Relaxed structures: Cmce Ga(001) on Pm-3m TiIr3(110)

5 cells of Ga(001) on 4 of TiIr3(110), with [010] along [001]; the film is strained by +1.6% and −2.7% in the plane and +1.6% along its normal. The learned potential PET-MAD placed the film on the substrate, for up to three pairs of terminations. DFT then relaxed up to 6 Å on each side of the interface, with the rest of the substrate held and the rest of the film rigid, and the same atoms of each slab alone.

The interface (Ga60Ir60Ti20), relaxed in r2SCAN+rVV10:
140
Lattice="-7.6816 0 0 -3.8408 -10.8634 0 0 0 38.4" pbc="T T F"
Ir -7.679 -5.435 6.713
Ir -3.838 -5.435 6.713
Ir -7.679 -0.003 6.713
Ir -3.838 -0.003 6.713
Ti -7.679 -8.146 6.763
Ti -3.838 -8.146 6.763
Ti -7.679 -2.714 6.763
Ti -3.838 -2.714 6.763
Ir -9.601 -9.509 7.894
Ir -5.76 -9.509 7.894
Ir -9.6 -6.79 7.892
Ir -5.759 -6.79 7.892
Ir -5.76 -4.078 7.894
Ir -1.92 -4.078 7.894
Ir -5.759 -1.358 7.892
Ir -1.919 -1.358 7.892
Ti -7.683 -10.862 9.314
Ti -3.843 -10.862 9.314
Ir -7.681 -8.148 9.288
Ir -3.84 -8.148 9.288
Ti -7.683 -5.43 9.314
Ti -3.843 -5.43 9.314
Ir -7.681 -2.717 9.288
Ir -3.84 -2.717 9.288
Ir -9.601 -9.504 10.653
Ir -5.76 -9.504 10.653
Ir -9.602 -6.793 10.655
Ir -5.761 -6.793 10.655
Ir -5.76 -4.072 10.653
Ir -1.92 -4.072 10.653
Ir -5.761 -1.361 10.655
Ir -1.92 -1.361 10.655
Ti -7.682 -8.148 12.012
Ti -3.841 -8.148 12.012
Ir -7.682 -5.432 12.012
Ir -3.841 -5.432 12.012
Ti -7.682 -2.716 12.012
Ti -3.841 -2.716 12.012
Ir -3.841 0 12.012
Ir 0 0 12.012
Ir -9.602 -9.505 13.37
Ir -5.761 -9.505 13.37
Ir -9.602 -6.79 13.37
Ir -5.761 -6.79 13.37
Ir -5.761 -4.074 13.37
Ir -1.92 -4.074 13.37
Ir -5.761 -1.358 13.37
Ir -1.92 -1.358 13.37
Ti -11.52 -10.862 14.705
Ti -7.683 -10.861 14.696
Ir -7.68 -8.146 14.712
Ir -3.841 -8.15 14.713
Ti -7.68 -5.432 14.704
Ti -3.843 -5.433 14.696
Ir -7.681 -2.716 14.708
Ir -3.843 -2.716 14.707
Ir -9.599 -9.499 16.102
Ir -5.768 -9.503 16.108
Ir -9.607 -6.795 16.108
Ir -5.756 -6.793 16.103
Ir -5.76 -4.071 16.101
Ir -1.923 -4.073 16.087
Ir -5.756 -1.36 16.102
Ir -1.92 -1.357 16.083
Ti -3.842 -8.15 17.326
Ti -7.683 -8.146 17.323
Ti -7.672 -2.716 17.322
Ti -3.846 -2.716 17.326
Ir -11.514 -10.854 17.377
Ir -7.677 -5.442 17.375
Ir -3.849 -5.427 17.392
Ir -3.849 -0.005 17.391
Ir -1.904 -4.057 18.8
Ir -1.898 -1.379 18.792
Ir -9.618 -9.481 18.901
Ir -5.761 -9.528 18.916
Ir -9.607 -6.767 18.913
Ir -5.774 -6.815 18.908
Ir -5.766 -4.061 18.921
Ir -5.761 -1.371 18.93
Ga -7.662 -5.412 19.899
Ga -3.849 -5.391 19.909
Ga -7.659 -0.026 19.904
Ga -3.843 -0.04 19.904
Ga -7.724 -8.16 20.034
Ga -3.877 -8.138 20.04
Ga -7.708 -2.717 20.057
Ga -3.691 -2.713 20.052
Ga -5.75 -10.306 21.536
Ga -9.598 -5.972 21.531
Ga -9.774 -9.235 21.622
Ga -5.938 -7.062 21.629
Ga -5.543 -4.124 21.6
Ga -5.529 -1.294 21.615
Ga -1.198 -2.749 22.241
Ga -7.537 -8.954 22.737
Ga -3.688 -7.345 22.732
Ga -7.554 -5.074 22.791
Ga -3.627 -2.712 22.808
Ga -7.557 -0.381 22.79
Ga -3.364 -4.956 24.177
Ga -3.371 -0.491 24.191
Ga -7.227 -2.72 24.326
Ga -3.359 -9.264 24.441
Ga -7.199 -7.041 24.449
Ga -8.684 -9.243 25.107
Ga -4.843 -7.071 25.107
Ga -8.684 -4.898 25.107
Ga -4.843 -2.725 25.107
Ga -1.002 -0.553 25.107
Ga -4.84 -9.241 26.653
Ga -8.681 -7.068 26.653
Ga -4.84 -4.896 26.653
Ga -0.999 -2.723 26.653
Ga -4.84 -0.55 26.653
Ga -7.228 -9.241 27.35
Ga -3.387 -7.069 27.35
Ga -7.228 -4.896 27.35
Ga -3.387 -2.723 27.35
Ga -7.228 -0.551 27.35
Ga -3.474 -9.244 28.996
Ga -7.315 -7.071 28.996
Ga -3.474 -4.899 28.996
Ga -7.315 -2.726 28.996
Ga -3.474 -0.553 28.996
Ga -8.768 -9.245 29.605
Ga -4.927 -7.072 29.605
Ga -8.768 -4.899 29.605
Ga -4.927 -2.726 29.605
Ga -1.086 -0.554 29.605
Ga -4.604 -9.241 31.499
Ga -8.444 -7.069 31.499
Ga -4.604 -4.896 31.499
Ga -8.444 -2.723 31.499
Ga -4.604 -0.55 31.499
Ga -7.095 -9.235 31.681
Ga -3.254 -7.062 31.681
Ga -7.095 -4.89 31.681
Ga -3.254 -2.717 31.681
Ga -7.095 -0.544 31.681

The strained slab of Cmce Ga(001) alone (Ga60), relaxed in r2SCAN+rVV10:
60
Lattice="-7.6816 0 0 -3.8408 -10.8634 0 0 0 25.6" pbc="T T F"
Ga -8.42 -8.855 7.113
Ga -3.224 -8.756 7.11
Ga -4.578 -6.68 7.109
Ga -7.063 -6.584 7.111
Ga -8.419 -4.509 7.112
Ga -3.224 -4.411 7.108
Ga -4.578 -2.336 7.111
Ga -7.064 -2.239 7.111
Ga -0.737 -0.162 7.109
Ga -3.222 -0.066 7.109
Ga -5.027 -9.291 9.084
Ga -8.868 -7.114 9.084
Ga -5.026 -4.943 9.084
Ga -1.187 -2.771 9.084
Ga -5.027 -0.595 9.083
Ga -7.44 -9.24 9.629
Ga -3.601 -7.07 9.627
Ga -7.44 -4.896 9.629
Ga -3.6 -2.723 9.627
Ga -7.44 -0.552 9.627
Ga -3.427 -9.214 11.283
Ga -7.268 -7.041 11.283
Ga -3.427 -4.869 11.283
Ga -7.267 -2.696 11.283
Ga -3.427 -0.523 11.283
Ga -8.725 -9.25 11.988
Ga -4.885 -7.077 11.988
Ga -8.725 -4.904 11.988
Ga -4.884 -2.732 11.988
Ga -1.044 -0.559 11.988
Ga -4.882 -9.247 13.533
Ga -8.723 -7.075 13.533
Ga -4.882 -4.902 13.533
Ga -1.041 -2.729 13.533
Ga -4.882 -0.556 13.533
Ga -7.27 -9.248 14.231
Ga -3.429 -7.075 14.231
Ga -7.27 -4.902 14.231
Ga -3.429 -2.73 14.231
Ga -7.27 -0.557 14.231
Ga -3.516 -9.25 15.876
Ga -7.357 -7.078 15.876
Ga -3.516 -4.905 15.876
Ga -7.357 -2.732 15.876
Ga -3.516 -0.56 15.876
Ga -8.81 -9.251 16.485
Ga -4.969 -7.078 16.485
Ga -8.81 -4.905 16.485
Ga -4.969 -2.733 16.485
Ga -1.128 -0.56 16.485
Ga -4.646 -9.248 18.38
Ga -8.486 -7.075 18.38
Ga -4.645 -4.902 18.38
Ga -8.486 -2.729 18.38
Ga -4.646 -0.557 18.38
Ga -7.137 -9.242 18.561
Ga -3.296 -7.069 18.561
Ga -7.137 -4.896 18.561
Ga -3.296 -2.724 18.561
Ga -7.137 -0.551 18.561

The interface (Ga60Ir60Ti20), relaxed in r2SCAN+rVV10:
140
Lattice="-7.6816 0 0 -3.8408 -10.8634 0 0 0 38.4" pbc="T T F"
Ir -9.601 -9.542 6.606
Ir -5.761 -9.542 6.606
Ir -9.598 -6.746 6.608
Ir -5.758 -6.746 6.608
Ir -5.761 -4.11 6.606
Ir -1.92 -4.11 6.606
Ir -5.758 -1.314 6.608
Ir -1.917 -1.314 6.608
Ti -11.518 -10.856 7.849
Ti -7.678 -10.856 7.849
Ir -7.679 -8.144 7.835
Ir -3.839 -8.144 7.835
Ti -7.678 -5.424 7.849
Ti -3.837 -5.424 7.849
Ir -7.679 -2.713 7.835
Ir -3.839 -2.713 7.835
Ir -9.6 -9.51 9.212
Ir -5.759 -9.51 9.212
Ir -9.603 -6.785 9.214
Ir -5.763 -6.785 9.214
Ir -5.759 -4.078 9.212
Ir -1.919 -4.078 9.212
Ir -5.763 -1.353 9.214
Ir -1.922 -1.353 9.214
Ti -7.681 -8.144 10.554
Ti -3.841 -8.144 10.554
Ir -7.68 -5.431 10.576
Ir -3.839 -5.431 10.576
Ti -7.681 -2.713 10.554
Ti -3.84 -2.713 10.554
Ir -7.68 0 10.576
Ir -3.839 0 10.576
Ir -9.602 -9.505 11.921
Ir -5.761 -9.505 11.921
Ir -9.602 -6.79 11.921
Ir -5.761 -6.79 11.921
Ir -5.761 -4.074 11.921
Ir -1.92 -4.074 11.921
Ir -5.761 -1.358 11.921
Ir -1.92 -1.358 11.921
Ir -7.682 -8.148 13.28
Ir -3.841 -8.148 13.28
Ti -7.682 -5.432 13.28
Ti -3.841 -5.432 13.28
Ir -7.682 -2.716 13.28
Ir -3.841 -2.716 13.28
Ti -3.841 0 13.28
Ti 0 0 13.28
Ir -9.599 -9.496 14.645
Ir -5.757 -9.499 14.64
Ir -9.605 -6.799 14.646
Ir -5.761 -6.797 14.646
Ir -5.759 -4.074 14.642
Ir -1.919 -4.068 14.648
Ir -5.767 -1.362 14.642
Ir -1.925 -1.363 14.643
Ir -3.842 -10.852 15.997
Ir -7.682 -10.848 16.007
Ti -7.686 -8.148 15.969
Ti -3.841 -8.148 15.981
Ir -7.686 -5.451 15.999
Ir -3.842 -5.446 16.009
Ti -7.69 -2.717 15.979
Ti -3.837 -2.718 15.968
Ir -5.777 -4.061 17.35
Ir -5.766 -1.37 17.345
Ir -9.608 -9.492 17.383
Ir -5.769 -9.485 17.366
Ir -9.592 -6.8 17.38
Ir -5.777 -6.808 17.385
Ir -1.919 -4.075 17.369
Ir -1.924 -1.35 17.356
Ti -3.864 -5.408 18.547
Ti -7.661 -0.019 18.528
Ti -7.659 -5.398 18.561
Ti -3.872 -0.027 18.552
Ir -7.673 -2.691 18.82
Ir -3.851 -2.701 18.756
Ir -7.673 -8.202 19.017
Ir -3.852 -8.142 18.954
Ga -9.586 -6.774 19.946
Ga -5.69 -9.559 19.99
Ga -9.64 -9.532 20.031
Ga -5.79 -6.739 19.995
Ga -5.693 -4.003 19.983
Ga -1.937 -3.97 19.971
Ga -5.731 -1.406 20.046
Ga -1.905 -1.419 19.965
Ga -7.686 -5.515 21.541
Ga -7.522 -8.456 21.58
Ga -3.926 -7.528 21.562
Ga -3.009 -4.889 22.103
Ga -6.689 -2.93 22.147
Ga -2.848 -0.871 22.213
Ga -10.665 -9.926 22.342
Ga -5.405 -5.304 22.776
Ga -1.414 -2.971 22.813
Ga -5.456 -9.489 22.861
Ga -9.339 -7.305 22.893
Ga -5.224 -0.96 22.908
Ga -1.326 -0.828 24.45
Ga -9.027 -9.586 24.481
Ga -5.196 -7.405 24.453
Ga -9.028 -5.171 24.45
Ga -5.188 -3.083 24.48
Ga -6.64 -9.585 25.217
Ga -2.799 -7.412 25.217
Ga -6.64 -5.24 25.217
Ga -2.799 -3.067 25.217
Ga -6.64 -0.894 25.217
Ga -10.478 -9.583 26.763
Ga -6.637 -7.41 26.763
Ga -2.796 -5.237 26.763
Ga -6.637 -3.064 26.763
Ga -2.796 -0.892 26.763
Ga -5.184 -9.583 27.46
Ga -9.025 -7.41 27.46
Ga -5.184 -5.238 27.46
Ga -1.343 -3.065 27.46
Ga -5.184 -0.892 27.46
Ga -9.112 -9.586 29.106
Ga -5.271 -7.413 29.106
Ga -9.112 -5.24 29.106
Ga -5.271 -3.068 29.106
Ga -1.43 -0.895 29.106
Ga -6.724 -9.586 29.715
Ga -2.883 -7.413 29.715
Ga -6.724 -5.241 29.715
Ga -2.883 -3.068 29.715
Ga -6.724 -0.895 29.715
Ga -10.241 -9.583 31.61
Ga -6.401 -7.41 31.61
Ga -2.56 -5.237 31.61
Ga -6.401 -3.065 31.61
Ga -2.56 -0.892 31.61
Ga -5.051 -9.577 31.791
Ga -8.892 -7.404 31.791
Ga -5.051 -5.232 31.791
Ga -1.21 -3.059 31.791
Ga -5.051 -0.886 31.791
